Relaxed surfaces of Ti2Hf3Sn3 (P63/mcm)

Miller indices refer to the conventional cell with roughly a = 8.3 Å, c = 5.6 Å. A slab's termination, or an adsorbate's site, needn't be the most stable one. Unless it was free, the lattice is the bulk crystal's, which may come from another functional.

A (10-10) slab (6 Hf, 6 Sn and 4 Ti atoms), relaxed in RPBE:
16
Lattice="5.5988 0 0 0 8.3566 0 0 0 20.801" pbc="T T F"
Sn 1.4 2.447 7.381
Sn 4.199 5.909 7.381
Ti 0 0 8.05
Ti 2.799 0 8.05
Hf 4.199 3.199 8.624
Hf 1.4 5.158 8.624
Sn 4.199 0.874 10.4
Hf 1.4 2.288 10.4
Hf 4.199 6.069 10.4
Sn 1.4 7.482 10.4
Hf 4.199 3.199 12.177
Hf 1.4 5.158 12.177
Ti 0 0 12.751
Ti 2.799 0 12.751
Sn 1.4 2.447 13.42
Sn 4.199 5.909 13.42

A (10-10) slab with Cl added as an adsorbate (1 Cl, 6 Hf, 6 Sn and 4 Ti atoms), relaxed in RPBE with the first 10 atoms held:
17
Lattice="5.5988 0 0 0 8.3566 0 0 0 20.801" pbc="T T F"
Sn 1.4 2.447 6.131
Sn 4.199 5.909 6.131
Ti 0 0 6.8
Ti 2.799 0 6.8
Hf 4.199 3.199 7.374
Hf 1.4 5.158 7.374
Sn 4.199 0.874 9.15
Hf 1.4 2.288 9.15
Hf 4.199 6.069 9.15
Sn 1.4 7.482 9.15
Hf 4.199 3.152 10.953
Hf 1.399 5.188 10.984
Ti 2.816 0.024 11.525
Ti 5.582 0.024 11.525
Sn 1.399 2.483 12.14
Sn 4.198 5.857 12.088
Cl 1.399 7.112 13.137

A (10-10) slab with Cl added as an adsorbate (1 Cl, 6 Hf, 6 Sn and 4 Ti atoms), relaxed in RPBE with the first 10 atoms held:
17
Lattice="5.5988 0 0 0 8.3566 0 0 0 20.801" pbc="T T F"
Sn 1.4 2.447 6.131
Sn 4.199 5.909 6.131
Ti 0 0 6.8
Ti 2.799 0 6.8
Hf 4.199 3.199 7.374
Hf 1.4 5.158 7.374
Sn 4.199 0.874 9.15
Hf 1.4 2.288 9.15
Hf 4.199 6.069 9.15
Sn 1.4 7.482 9.15
Hf 4.225 3.182 10.906
Hf 1.373 5.174 10.906
Ti 2.799 0 11.54
Ti 0 0 11.704
Sn 1.497 2.523 12.104
Sn 4.102 5.834 12.104
Cl 0 0 13.982

A (10-10) slab with OH added as an adsorbate (1 H, 6 Hf, 1 O, 6 Sn and 4 Ti atoms), relaxed in RPBE with the first 10 atoms held:
18
Lattice="5.5988 0 0 0 8.3566 0 0 0 20.801" pbc="T T F"
Sn 1.4 2.447 6.131
Sn 4.199 5.909 6.131
Ti 0 0 6.8
Ti 2.799 0 6.8
Hf 4.199 3.199 7.374
Hf 1.4 5.158 7.374
Sn 4.199 0.874 9.15
Hf 1.4 2.288 9.15
Hf 4.199 6.069 9.15
Sn 1.4 7.482 9.15
Hf 4.198 3.13 10.999
Hf 1.399 5.22 10.978
Ti 0.005 0.017 11.502
Ti 2.794 0.017 11.502
Sn 1.398 2.535 12.132
Sn 4.198 5.903 12.136
O 4.197 1.293 12.498
H 4.198 1.505 13.447

A (10-10) slab with OH added as an adsorbate (1 H, 6 Hf, 1 O, 6 Sn and 4 Ti atoms), relaxed in RPBE with the first 10 atoms held:
18
Lattice="5.5988 0 0 0 8.3566 0 0 0 20.801" pbc="T T F"
Sn 1.4 2.447 6.131
Sn 4.199 5.909 6.131
Ti 0 0 6.8
Ti 2.799 0 6.8
Hf 4.199 3.199 7.374
Hf 1.4 5.158 7.374
Sn 4.199 0.874 9.15
Hf 1.4 2.288 9.15
Hf 4.199 6.069 9.15
Sn 1.4 7.482 9.15
Hf 1.4 5.087 10.801
Hf 4.199 3.09 10.986
Ti 0.026 8.34 11.578
Ti 2.773 8.339 11.579
Sn 1.4 2.511 12.127
Sn 4.199 5.827 12.101
O 1.399 7.76 12.981
H 1.393 6.972 13.544
